Relaxed structures from a DFT study of an adlayer of acac on Al/Sc-terminated Al3Sc(111)

They can include metastable forms and reference structures, such as a clean host or a free molecule. Learned potentials proposed many of the starting structures, and made any amorphous part.

A slab (Al84C10H14O4Sc28), relaxed in rev-vdW-DF2 with the first 56 atoms held:
140
Lattice="15.3199 0 0 -7.66 13.2674 0 0 0 27.5" pbc="T T F"
Sc 0 0 6
Al 7.66 0 6
Al 2.736 0.948 6
Al 10.396 0.948 6
Sc 5.471 1.895 6
Al 13.131 1.895 6
Al 0.547 2.843 6
Al 8.207 2.843 6
Al 3.283 3.791 6
Sc 10.943 3.791 6
Al -1.641 4.738 6
Al 6.019 4.738 6
Sc 1.094 5.686 6
Al 8.754 5.686 6
Al -3.83 6.634 6
Al 3.83 6.634 6
Al -1.094 7.581 6
Sc 6.566 7.581 6
Al 1.641 8.529 6
Al 9.301 8.529 6
Sc -3.283 9.477 6
Al 4.377 9.477 6
Al -0.547 10.424 6
Al 7.113 10.424 6
Al -5.471 11.372 6
Sc 2.189 11.372 6
Al -2.736 12.32 6
Al 4.924 12.32 6
Al 6.019 0.316 8.364
Al 13.678 0.316 8.364
Al 1.094 1.264 8.364
Sc 8.754 1.264 8.364
Al 3.83 2.211 8.364
Al 11.49 2.211 8.364
Sc -1.094 3.159 8.364
Al 6.566 3.159 8.364
Al 1.641 4.107 8.364
Al 9.301 4.107 8.364
Sc 4.377 5.054 8.364
Al 12.037 5.054 8.364
Al -0.547 6.002 8.364
Al 7.113 6.002 8.364
Al 2.189 6.95 8.364
Sc 9.848 6.95 8.364
Al -2.736 7.897 8.364
Al 4.924 7.897 8.364
Sc 0 8.845 8.364
Al 7.66 8.845 8.364
Al -4.924 9.793 8.364
Al 2.736 9.793 8.364
Al -2.189 10.74 8.364
Sc 5.471 10.74 8.364
Al 0.547 11.688 8.364
Al 8.207 11.688 8.364
Sc -4.377 12.636 8.364
Al 3.283 12.636 8.364
Sc 12.034 0.629 10.723
Al -0.575 1.603 10.726
Sc 7.673 4.42 10.679
Al 10.402 5.366 10.745
Sc -2.176 6.308 10.669
Sc 3.281 8.238 10.689
Sc -1.086 12.012 10.699
Al 6.545 11.997 10.689
Al -6.02 12.96 10.699
Al 4.378 0.637 10.778
Al 7.143 1.585 10.786
Al 9.835 2.49 10.761
Al 4.925 3.506 10.812
Al 12.62 3.458 10.758
Al -0.003 4.415 10.822
Al 2.769 5.388 10.822
Al 5.485 6.339 10.765
Al 0.547 7.293 10.785
Al 8.246 7.258 10.793
Al -4.368 8.191 10.819
Al -1.62 9.155 10.796
Al 6.024 9.176 10.75
Al 1.06 10.088 10.783
Sc 8.778 10.101 10.845
Al -3.842 11.099 10.837
Al 3.873 11.055 10.786
Al 1.629 12.982 10.777
Sc 2.188 2.55 10.851
Sc 10.956 3.732 13.045
Al 6.947 10.56 13.031
Sc 7.588 13.255 12.98
Al 2.654 0.794 13.066
Al -1.662 4.736 13.14
Al 6.088 4.839 13.119
Al 8.81 5.581 13.144
Al 11.557 6.504 13.12
Al 3.916 6.747 13.138
Sc 6.62 7.645 13.14
Sc 2.164 11.38 13.065
Al -2.694 12.354 13.12
Sc 5.471 1.939 13.179
Al 13.123 1.871 13.236
Al 8.237 2.815 13.23
Sc 1.132 5.703 13.178
Al -1.069 7.6 13.221
Al 1.618 8.568 13.23
Sc -3.308 9.46 13.2
Al 4.347 9.521 13.224
Al -0.538 10.417 13.246
Al 7.663 0.011 13.27
Al 10.369 0.933 13.268
Al 4.868 12.324 13.291
Al 0.382 2.769 13.369
Al 3.47 3.999 13.401
Al 9.374 8.243 13.405
Al -5.492 11.486 13.357
O 2.16 4.536 14.59
O -4.792 9.012 14.621
O 4.171 2.74 14.654
O 7.921 8.356 14.657
C 1.28 3.489 15.144
C -5.192 10.335 15.126
C 3.406 2.155 15.644
C 7.832 9.334 15.624
H -0.246 4.951 15.697
H -3.136 10.87 15.66
C 2.091 2.442 15.811
C 8.804 10.265 15.79
H 4.709 0.468 15.943
H 5.696 9.241 15.861
C -4.136 10.789 16.123
C 0.345 4.141 16.156
C 4.197 1.252 16.531
H -0.369 3.402 16.549
C 6.613 9.226 16.479
H 8.618 11.032 16.546
H -4.388 11.783 16.52
H 1.574 1.881 16.594
H 4.981 1.834 17.044
H 0.92 4.565 16.999
H 6.62 8.267 17.024
H -4.072 10.075 16.963
H 6.561 10.047 17.205
H 3.562 0.776 17.289

A slab (Al84C10H14O4Sc28), relaxed in rev-vdW-DF2 with the first 56 atoms held:
140
Lattice="15.3199 0 0 -7.66 13.2674 0 0 0 27.5" pbc="T T F"
Sc 0 0 6
Al 7.66 0 6
Al 2.736 0.948 6
Al 10.396 0.948 6
Sc 5.471 1.895 6
Al 13.131 1.895 6
Al 0.547 2.843 6
Al 8.207 2.843 6
Al 3.283 3.791 6
Sc 10.943 3.791 6
Al -1.641 4.738 6
Al 6.019 4.738 6
Sc 1.094 5.686 6
Al 8.754 5.686 6
Al -3.83 6.634 6
Al 3.83 6.634 6
Al -1.094 7.581 6
Sc 6.566 7.581 6
Al 1.641 8.529 6
Al 9.301 8.529 6
Sc -3.283 9.477 6
Al 4.377 9.477 6
Al -0.547 10.424 6
Al 7.113 10.424 6
Al -5.471 11.372 6
Sc 2.189 11.372 6
Al -2.736 12.32 6
Al 4.924 12.32 6
Al 6.019 0.316 8.364
Al 13.678 0.316 8.364
Al 1.094 1.264 8.364
Sc 8.754 1.264 8.364
Al 3.83 2.211 8.364
Al 11.49 2.211 8.364
Sc -1.094 3.159 8.364
Al 6.566 3.159 8.364
Al 1.641 4.107 8.364
Al 9.301 4.107 8.364
Sc 4.377 5.054 8.364
Al 12.037 5.054 8.364
Al -0.547 6.002 8.364
Al 7.113 6.002 8.364
Al 2.189 6.95 8.364
Sc 9.848 6.95 8.364
Al -2.736 7.897 8.364
Al 4.924 7.897 8.364
Sc 0 8.845 8.364
Al 7.66 8.845 8.364
Al -4.924 9.793 8.364
Al 2.736 9.793 8.364
Al -2.189 10.74 8.364
Sc 5.471 10.74 8.364
Al 0.547 11.688 8.364
Al 8.207 11.688 8.364
Sc -4.377 12.636 8.364
Al 3.283 12.636 8.364
Sc 12.041 0.655 10.71
Al -0.562 1.603 10.731
Sc 7.669 4.425 10.704
Sc -2.216 6.323 10.691
Al 5.51 6.351 10.733
Sc 8.769 10.123 10.698
Sc -1.095 12.001 10.693
Al 6.558 11.999 10.74
Al -6.009 12.952 10.7
Al 4.39 0.634 10.767
Al 7.14 1.571 10.799
Al 9.826 2.501 10.776
Sc 2.191 2.557 10.834
Al 4.931 3.505 10.81
Al 12.594 3.475 10.757
Al -0.04 4.394 10.79
Al 2.735 5.376 10.767
Al 10.369 5.408 10.771
Al 0.524 7.242 10.763
Al 8.245 7.28 10.775
Al -4.396 8.199 10.774
Sc 3.289 8.256 10.813
Al -1.607 9.148 10.775
Al 6.032 9.204 10.8
Al 1.08 10.097 10.825
Al -3.847 11.109 10.784
Al 3.854 11.074 10.818
Al 1.637 12.976 10.791
Sc 0.023 0.006 13.01
Al 2.713 0.75 13.009
Al 3.886 6.61 12.951
Sc 10.914 3.786 13.055
Al -1.745 4.731 13.118
Al 6.081 4.814 13.102
Sc -3.284 9.464 13.059
Al -0.589 10.436 13.14
Al 7.189 10.52 13.145
Al 4.996 12.401 13.149
Sc 5.465 1.885 13.188
Al 8.225 2.821 13.234
Sc 1.064 5.548 13.17
Al -1.137 7.545 13.204
Sc 6.615 7.649 13.167
Al 1.422 8.448 13.242
Al 9.35 8.521 13.226
Sc 2.22 11.365 13.185
Al -2.727 12.284 13.222
Al 7.668 0.005 13.272
Al 10.377 0.969 13.252
Al 13.143 1.915 13.255
Al 0.419 2.795 13.292
Al 3.486 3.921 13.326
Al 8.779 5.699 13.268
Al 11.467 6.629 13.273
Al -5.449 11.349 13.295
Al 4.579 9.651 13.422
O 4.062 2.617 14.623
O 2.351 4.684 14.592
O 3.204 10.105 14.569
O 5.304 8.394 14.688
C 2.336 9.017 15.048
C 1.318 3.755 15.055
C 4.466 7.647 15.498
C 3.21 2.126 15.587
H -0.048 5.399 15.559
C 3.132 7.897 15.596
C 1.938 2.584 15.722
H 5.841 5.999 15.724
H 0.809 10.415 15.732
H 4.214 0.244 15.86
C 0.406 4.5 16.021
C 1.41 9.576 16.121
H 2.571 7.207 16.232
H -0.429 3.857 16.339
C 5.177 6.635 16.337
C 3.825 1.085 16.463
H 1.317 2.087 16.472
H 0.706 8.802 16.463
H 0.972 4.826 16.913
H 4.464 5.987 16.865
H 4.681 1.515 17.009
H 1.993 9.935 16.988
H 5.812 7.15 17.076
H 3.1 0.695 17.189

A slab (Al84C15H21O6Sc28), relaxed in rev-vdW-DF2 with the first 56 atoms held:
154
Lattice="15.3199 0 0 -7.66 13.2674 0 0 0 27.5" pbc="T T F"
Sc 0 0 6
Al 7.66 0 6
Al 2.736 0.948 6
Al 10.396 0.948 6
Sc 5.471 1.895 6
Al 13.131 1.895 6
Al 0.547 2.843 6
Al 8.207 2.843 6
Al 3.283 3.791 6
Sc 10.943 3.791 6
Al -1.641 4.738 6
Al 6.019 4.738 6
Sc 1.094 5.686 6
Al 8.754 5.686 6
Al -3.83 6.634 6
Al 3.83 6.634 6
Al -1.094 7.581 6
Sc 6.566 7.581 6
Al 1.641 8.529 6
Al 9.301 8.529 6
Sc -3.283 9.477 6
Al 4.377 9.477 6
Al -0.547 10.424 6
Al 7.113 10.424 6
Al -5.471 11.372 6
Sc 2.189 11.372 6
Al -2.736 12.32 6
Al 4.924 12.32 6
Al 6.019 0.316 8.364
Al 13.678 0.316 8.364
Al 1.094 1.264 8.364
Sc 8.754 1.264 8.364
Al 3.83 2.211 8.364
Al 11.49 2.211 8.364
Sc -1.094 3.159 8.364
Al 6.566 3.159 8.364
Al 1.641 4.107 8.364
Al 9.301 4.107 8.364
Sc 4.377 5.054 8.364
Al 12.037 5.054 8.364
Al -0.547 6.002 8.364
Al 7.113 6.002 8.364
Al 2.189 6.95 8.364
Sc 9.848 6.95 8.364
Al -2.736 7.897 8.364
Al 4.924 7.897 8.364
Sc 0 8.845 8.364
Al 7.66 8.845 8.364
Al -4.924 9.793 8.364
Al 2.736 9.793 8.364
Al -2.189 10.74 8.364
Sc 5.471 10.74 8.364
Al 0.547 11.688 8.364
Al 8.207 11.688 8.364
Sc -4.377 12.636 8.364
Al 3.283 12.636 8.364
Al -0.556 1.586 10.668
Sc 7.662 4.423 10.654
Sc -2.173 6.308 10.671
Sc 3.288 8.235 10.67
Sc -1.113 11.999 10.672
Al 6.565 11.99 10.678
Al -6.001 12.96 10.675
Al 4.359 0.631 10.759
Sc 12.013 0.615 10.845
Al 7.099 1.583 10.755
Al 9.827 2.498 10.79
Sc 2.185 2.56 10.847
Al 4.911 3.511 10.791
Al 12.598 3.464 10.755
Al -0.012 4.402 10.832
Al 2.766 5.395 10.821
Al 10.405 5.353 10.752
Al 5.486 6.331 10.754
Al 0.553 7.299 10.792
Al 8.25 7.262 10.79
Al -4.367 8.183 10.818
Al -1.612 9.146 10.793
Al 6.028 9.18 10.753
Al 1.067 10.098 10.795
Al -3.845 11.083 10.83
Al 3.861 11.057 10.825
Al 1.61 12.96 10.812
Sc 8.783 10.098 10.851
Sc 0.002 0.008 12.938
Al 2.669 0.793 13.043
Al 13.313 1.925 13.032
Al 7.511 0.016 13.13
Sc 5.402 1.936 13.142
Al 8.103 2.844 13.107
Sc 10.953 3.714 13.136
Al -1.643 4.758 13.129
Al 6.083 4.835 13.11
Al 8.81 5.589 13.102
Al 11.552 6.505 13.133
Al 3.924 6.758 13.127
Sc 6.643 7.629 13.139
Al 4.38 9.47 13.121
Al 7.012 10.571 13.055
Al -2.726 12.321 13.13
Sc 1.143 5.708 13.187
Al -1.06 7.591 13.22
Al 1.629 8.559 13.221
Sc -3.288 9.435 13.187
Al -0.554 10.402 13.226
Sc 2.162 11.406 13.182
Al 10.118 1.006 13.393
Al 0.469 2.78 13.411
Al 3.481 4.018 13.405
Al 9.403 8.258 13.406
Al -5.49 11.49 13.405
Al 5.024 12.291 13.39
O 10.913 2.23 14.637
O 2.215 4.597 14.618
O -4.789 9.08 14.618
O 2.568 12.894 14.617
O 4.156 2.731 14.651
O 7.963 8.273 14.664
C 1.32 3.565 15.181
C -5.253 10.365 15.177
C 3.912 12.621 15.164
C 11.742 1.847 15.67
C 3.414 2.194 15.682
H -0.219 5.031 15.701
C 7.845 9.207 15.672
H 3.395 10.556 15.677
H -3.226 10.986 15.715
C 12.094 0.555 15.862
C 2.115 2.521 15.876
H 5.725 8.961 15.945
C 8.759 10.188 15.856
H 4.663 0.467 15.965
H 12.623 3.787 15.955
C 0.397 4.25 16.179
C -4.214 10.836 16.185
C 3.783 11.472 16.155
C 12.143 2.986 16.547
C 6.655 8.973 16.543
C 4.208 1.282 16.557
H -0.292 3.517 16.624
H 4.767 11.225 16.58
H -4.518 11.799 16.622
H 12.8 0.359 16.674
H 1.6 1.999 16.687
H 8.543 10.907 16.651
H 5.035 1.842 17.024
H 11.249 3.426 17.019
H 0.987 4.717 16.988
H 6.739 7.987 17.029
H -4.105 10.096 16.997
H 3.101 11.751 16.978
H 12.833 2.66 17.337
H 6.57 9.743 17.321
H 3.588 0.846 17.35

A slab (Al84C15H21O6Sc28), relaxed in rev-vdW-DF2 with the first 56 atoms held:
154
Lattice="15.3199 0 0 -7.66 13.2674 0 0 0 27.5" pbc="T T F"
Sc 0 0 6
Al 7.66 0 6
Al 2.736 0.948 6
Al 10.396 0.948 6
Sc 5.471 1.895 6
Al 13.131 1.895 6
Al 0.547 2.843 6
Al 8.207 2.843 6
Al 3.283 3.791 6
Sc 10.943 3.791 6
Al -1.641 4.738 6
Al 6.019 4.738 6
Sc 1.094 5.686 6
Al 8.754 5.686 6
Al -3.83 6.634 6
Al 3.83 6.634 6
Al -1.094 7.581 6
Sc 6.566 7.581 6
Al 1.641 8.529 6
Al 9.301 8.529 6
Sc -3.283 9.477 6
Al 4.377 9.477 6
Al -0.547 10.424 6
Al 7.113 10.424 6
Al -5.471 11.372 6
Sc 2.189 11.372 6
Al -2.736 12.32 6
Al 4.924 12.32 6
Al 6.019 0.316 8.364
Al 13.678 0.316 8.364
Al 1.094 1.264 8.364
Sc 8.754 1.264 8.364
Al 3.83 2.211 8.364
Al 11.49 2.211 8.364
Sc -1.094 3.159 8.364
Al 6.566 3.159 8.364
Al 1.641 4.107 8.364
Al 9.301 4.107 8.364
Sc 4.377 5.054 8.364
Al 12.037 5.054 8.364
Al -0.547 6.002 8.364
Al 7.113 6.002 8.364
Al 2.189 6.95 8.364
Sc 9.848 6.95 8.364
Al -2.736 7.897 8.364
Al 4.924 7.897 8.364
Sc 0 8.845 8.364
Al 7.66 8.845 8.364
Al -4.924 9.793 8.364
Al 2.736 9.793 8.364
Al -2.189 10.74 8.364
Sc 5.471 10.74 8.364
Al 0.547 11.688 8.364
Al 8.207 11.688 8.364
Sc -4.377 12.636 8.364
Al 3.283 12.636 8.364
Al -0.554 1.585 10.677
Sc 7.663 4.44 10.677
Sc -2.17 6.303 10.666
Al 5.474 6.328 10.744
Sc 3.281 8.231 10.661
Sc -1.11 12.002 10.674
Al 6.571 11.991 10.674
Al -6 12.963 10.672
Al 4.362 0.63 10.758
Al 7.101 1.587 10.762
Al 9.827 2.505 10.798
Sc 2.187 2.557 10.847
Al 4.913 3.509 10.791
Al 12.593 3.461 10.761
Al -0.014 4.393 10.832
Al 2.756 5.389 10.819
Al 10.395 5.369 10.764
Al 0.549 7.294 10.795
Al 8.231 7.273 10.755
Al -4.364 8.184 10.807
Al -1.617 9.143 10.793
Al 6.032 9.199 10.778
Al 1.057 10.092 10.79
Sc 8.795 10.118 10.795
Al -3.835 11.085 10.82
Al 3.842 11.055 10.818
Al 1.614 12.966 10.813
Sc 12.025 0.606 10.868
Sc 7.668 13.237 12.939
Al 2.662 0.784 13.039
Al 7.515 0.022 13.138
Sc 5.399 1.93 13.144
Al 13.308 1.91 13.063
Al 8.093 2.86 13.112
Sc 10.929 3.725 13.15
Al -1.655 4.739 13.118
Al 6.076 4.83 13.135
Al 11.551 6.503 13.137
Al 3.906 6.749 13.116
Sc 6.593 7.608 13.075
Al 4.325 9.467 13.106
Al 7.119 10.496 13.112
Al -2.733 12.313 13.121
Sc 1.133 5.688 13.194
Al 8.784 5.678 13.187
Al -1.076 7.581 13.224
Al 9.343 8.355 13.226
Al 1.614 8.551 13.225
Sc -3.296 9.426 13.179
Al -0.56 10.397 13.215
Sc 2.148 11.403 13.174
Al 10.107 1.008 13.415
Al 0.472 2.756 13.403
Al 3.48 3.996 13.403
Al 5.063 12.176 13.414
Al -5.474 11.486 13.472
O 7.712 9.005 14.324
O -4.867 9 14.543
O 2.23 4.598 14.623
O 2.645 12.872 14.598
O 10.842 2.247 14.669
O 4.147 2.707 14.661
C 1.317 3.575 15.166
C -5.201 10.285 15.22
C 3.987 12.639 15.166
C 11.746 1.884 15.647
H -3.081 10.747 15.575
C 3.382 2.161 15.668
H -0.208 5.059 15.687
C 7.813 9.39 15.672
C 12.154 0.604 15.819
H 3.499 10.592 15.757
H 4.601 0.41 15.925
C 2.087 2.508 15.854
H 12.57 3.855 15.921
H 5.711 9.198 16.058
C 8.902 10.081 16.051
C -4.028 10.624 16.131
C 0.394 4.263 16.163
C 3.861 11.532 16.206
C 4.14 1.21 16.533
C 12.147 3.028 16.52
C 6.678 8.929 16.515
H 12.908 0.441 16.594
H 1.549 1.975 16.643
H -0.311 3.536 16.592
H 6.694 7.827 16.605
H -4.216 11.576 16.649
H 4.841 11.328 16.663
H -3.884 9.83 16.886
H 4.962 1.74 17.044
H 11.257 3.426 17.035
H 0.983 4.714 16.982
H 3.157 11.832 17.004
H 8.933 10.436 17.086
H 3.49 0.755 17.292
H 12.88 2.719 17.275
H 6.735 9.356 17.525

A slab (Al84C15H21O6Sc28), relaxed in rev-vdW-DF2 with the first 56 atoms held:
154
Lattice="15.3199 0 0 -7.66 13.2674 0 0 0 27.5" pbc="T T F"
Sc 0 0 6
Al 7.66 0 6
Al 2.736 0.948 6
Al 10.396 0.948 6
Sc 5.471 1.895 6
Al 13.131 1.895 6
Al 0.547 2.843 6
Al 8.207 2.843 6
Al 3.283 3.791 6
Sc 10.943 3.791 6
Al -1.641 4.738 6
Al 6.019 4.738 6
Sc 1.094 5.686 6
Al 8.754 5.686 6
Al -3.83 6.634 6
Al 3.83 6.634 6
Al -1.094 7.581 6
Sc 6.566 7.581 6
Al 1.641 8.529 6
Al 9.301 8.529 6
Sc -3.283 9.477 6
Al 4.377 9.477 6
Al -0.547 10.424 6
Al 7.113 10.424 6
Al -5.471 11.372 6
Sc 2.189 11.372 6
Al -2.736 12.32 6
Al 4.924 12.32 6
Al 6.019 0.316 8.364
Al 13.678 0.316 8.364
Al 1.094 1.264 8.364
Sc 8.754 1.264 8.364
Al 3.83 2.211 8.364
Al 11.49 2.211 8.364
Sc -1.094 3.159 8.364
Al 6.566 3.159 8.364
Al 1.641 4.107 8.364
Al 9.301 4.107 8.364
Sc 4.377 5.054 8.364
Al 12.037 5.054 8.364
Al -0.547 6.002 8.364
Al 7.113 6.002 8.364
Al 2.189 6.95 8.364
Sc 9.848 6.95 8.364
Al -2.736 7.897 8.364
Al 4.924 7.897 8.364
Sc 0 8.845 8.364
Al 7.66 8.845 8.364
Al -4.924 9.793 8.364
Al 2.736 9.793 8.364
Al -2.189 10.74 8.364
Sc 5.471 10.74 8.364
Al 0.547 11.688 8.364
Al 8.207 11.688 8.364
Sc -4.377 12.636 8.364
Al 3.283 12.636 8.364
Al -0.567 1.596 10.69
Al 12.608 3.475 10.745
Sc 7.658 4.428 10.657
Sc -2.17 6.31 10.673
Sc 3.288 8.238 10.689
Sc -1.109 12.005 10.685
Al 6.542 11.984 10.688
Al -6.018 12.959 10.69
Al 4.364 0.634 10.763
Sc 11.987 0.64 10.801
Al 7.102 1.587 10.758
Al 9.817 2.519 10.773
Sc 2.187 2.556 10.847
Al 4.91 3.512 10.8
Al -0.006 4.408 10.826
Al 2.769 5.393 10.82
Al 10.404 5.361 10.753
Al 5.485 6.339 10.763
Al 0.554 7.299 10.787
Al 8.255 7.257 10.797
Al -4.367 8.183 10.822
Al -1.614 9.149 10.798
Al 6.025 9.189 10.759
Al 1.063 10.094 10.793
Sc 8.786 10.093 10.843
Al 3.849 11.048 10.766
Al -3.846 11.086 10.836
Al 1.601 12.957 10.794
Sc 7.629 13.261 12.966
Al 7.578 0.028 13.144
Al 2.664 0.805 13.051
Al 13.263 1.903 13.063
Al 8.146 2.822 13.104
Sc 10.973 3.709 13.108
Al -1.634 4.759 13.14
Al 6.09 4.836 13.111
Al 8.817 5.568 13.126
Al 11.557 6.503 13.136
Al 3.924 6.756 13.142
Sc 6.644 7.63 13.146
Al 7.022 10.533 13.064
Sc 2.183 11.39 13.148
Al -2.706 12.334 13.128
Al 5.004 12.271 13.082
Sc 5.422 1.939 13.153
Sc 1.144 5.718 13.179
Al -1.057 7.598 13.226
Al 1.636 8.566 13.233
Sc -3.29 9.44 13.194
Al 4.389 9.501 13.208
Al -0.544 10.416 13.247
Al 10.292 0.948 13.286
Al 0.44 2.775 13.392
Al 3.471 4.018 13.415
Al 9.404 8.227 13.441
Al -5.479 11.5 13.364
O 2.163 4.556 14.611
O -4.795 9.09 14.628
O 10.87 2.213 14.665
O 4.184 2.767 14.669
O 7.96 8.258 14.703
O 2.668 12.843 14.68
C -5.261 10.387 15.146
C 1.297 3.499 15.173
C 7.809 9.268 15.631
C 3.434 2.186 15.671
H -0.255 4.938 15.716
H -3.245 11.008 15.72
H 5.678 9.054 15.85
C 8.729 10.252 15.786
H 4.724 0.486 15.949
C 2.122 2.469 15.852
C 10.94 2.098 15.987
C 2.776 12.936 16
C 0.353 4.144 16.181
C -4.244 10.876 16.169
H 12.176 3.808 16.307
H 3.242 10.884 16.346
C 4.24 1.282 16.545
H 10.442 4.111 16.49
C 6.586 9.125 16.478
H 8.485 11.029 16.517
H 1.525 11.284 16.508
C 10.736 0.877 16.626
H 1.616 1.913 16.646
H -0.342 3.391 16.584
H -4.552 11.85 16.576
C 11.238 3.37 16.697
C 2.544 11.658 16.723
H 5.046 1.858 17.03
H 0.922 4.585 17.02
H -4.161 10.154 17.002
H 6.646 8.194 17.066
H 6.476 9.973 17.165
H 3.621 0.82 17.325
H 10.806 0.869 17.713
H 11.325 3.231 17.781
H 2.668 11.763 17.807

A slab (Al84C15H21O6Sc28), relaxed in rev-vdW-DF2 with the first 56 atoms held:
154
Lattice="15.3199 0 0 -7.66 13.2674 0 0 0 27.5" pbc="T T F"
Sc 0 0 6
Al 7.66 0 6
Al 2.736 0.948 6
Al 10.396 0.948 6
Sc 5.471 1.895 6
Al 13.131 1.895 6
Al 0.547 2.843 6
Al 8.207 2.843 6
Al 3.283 3.791 6
Sc 10.943 3.791 6
Al -1.641 4.738 6
Al 6.019 4.738 6
Sc 1.094 5.686 6
Al 8.754 5.686 6
Al -3.83 6.634 6
Al 3.83 6.634 6
Al -1.094 7.581 6
Sc 6.566 7.581 6
Al 1.641 8.529 6
Al 9.301 8.529 6
Sc -3.283 9.477 6
Al 4.377 9.477 6
Al -0.547 10.424 6
Al 7.113 10.424 6
Al -5.471 11.372 6
Sc 2.189 11.372 6
Al -2.736 12.32 6
Al 4.924 12.32 6
Al 6.019 0.316 8.364
Al 13.678 0.316 8.364
Al 1.094 1.264 8.364
Sc 8.754 1.264 8.364
Al 3.83 2.211 8.364
Al 11.49 2.211 8.364
Sc -1.094 3.159 8.364
Al 6.566 3.159 8.364
Al 1.641 4.107 8.364
Al 9.301 4.107 8.364
Sc 4.377 5.054 8.364
Al 12.037 5.054 8.364
Al -0.547 6.002 8.364
Al 7.113 6.002 8.364
Al 2.189 6.95 8.364
Sc 9.848 6.95 8.364
Al -2.736 7.897 8.364
Al 4.924 7.897 8.364
Sc 0 8.845 8.364
Al 7.66 8.845 8.364
Al -4.924 9.793 8.364
Al 2.736 9.793 8.364
Al -2.189 10.74 8.364
Sc 5.471 10.74 8.364
Al 0.547 11.688 8.364
Al 8.207 11.688 8.364
Sc -4.377 12.636 8.364
Al 3.283 12.636 8.364
Sc 7.665 4.418 10.647
Sc -1.1 11.982 10.647
Al -0.526 1.591 10.699
Al -0.009 4.409 10.749
Al 2.758 5.392 10.734
Sc -2.166 6.305 10.697
Al 5.479 6.316 10.75
Al 0.539 7.321 10.75
Sc 3.284 8.209 10.713
Al 6.581 12.023 10.706
Al 4.384 0.614 10.772
Sc 12.013 0.625 10.842
Al 7.077 1.587 10.764
Sc 2.228 2.514 10.835
Al 9.814 2.495 10.806
Al 4.907 3.532 10.814
Al 12.616 3.465 10.76
Al 10.415 5.342 10.761
Al 8.254 7.251 10.8
Al -4.373 8.164 10.796
Al -1.609 9.138 10.769
Al 6.007 9.166 10.753
Al 1.081 10.101 10.788
Sc 8.758 10.083 10.825
Al -3.819 11.015 10.773
Al 3.875 11.056 10.832
Al -5.975 12.949 10.781
Al 1.613 12.962 10.807
Al 13.319 1.971 13.029
Sc 1.09 5.778 13.023
Al 6.995 10.563 13.05
Al -2.717 12.251 13.044
Al 7.515 0.018 13.069
Sc 0.056 0.084 13.092
Al 8.078 2.842 13.125
Al 0.511 3.034 13.119
Sc 10.967 3.708 13.145
Al 6.106 4.846 13.106
Al 8.819 5.574 13.1
Sc 6.622 7.608 13.138
Al 4.38 9.446 13.13
Al -5.402 11.386 13.147
Sc 5.324 1.965 13.202
Al 11.535 6.507 13.157
Al 3.85 6.653 13.245
Al -1.041 7.597 13.234
Sc -3.254 9.384 13.152
Al -0.548 10.404 13.225
Sc 2.171 11.414 13.175
Al 2.83 0.823 13.338
Al 3.215 3.998 13.265
Al -1.611 4.771 13.256
Al 1.632 8.566 13.256
Al 10.099 1.017 13.413
Al 9.416 8.274 13.391
Al 5.036 12.325 13.396
O -4.831 9.263 14.545
O 4.23 3.219 14.592
O 2.554 12.893 14.621
O 1.411 0.459 14.65
O 10.923 2.226 14.654
O 8.006 8.208 14.661
C 3.813 1.895 15.053
C -5.4 10.535 15.056
C 3.895 12.617 15.17
H 5.952 1.286 15.311
C 7.781 9.221 15.571
H 3.387 10.539 15.645
H -3.439 11.275 15.648
C 11.729 1.837 15.699
C 8.601 10.297 15.686
C 1.497 1.264 15.755
C 12.062 0.54 15.897
C 4.989 1.366 15.874
C 2.609 2 15.928
H 5.686 8.806 15.874
H 12.701 3.731 15.995
H -0.592 1.559 16.063
C -4.435 11.101 16.087
C 3.765 11.45 16.14
H 4.78 0.362 16.266
H 8.295 11.049 16.42
C 6.612 8.952 16.461
H -4.808 12.066 16.468
C 0.299 1.251 16.638
C 12.148 2.97 16.577
H 4.746 11.202 16.569
H 12.732 0.33 16.734
H 5.195 2.06 16.709
H 2.682 2.676 16.788
H -4.323 10.406 16.939
H 0.107 0.231 17.013
H 11.259 3.469 16.995
H 6.79 8.021 17.024
H 3.073 11.712 16.961
H 6.455 9.77 17.176
H 12.78 2.625 17.405
H 0.429 1.927 17.493
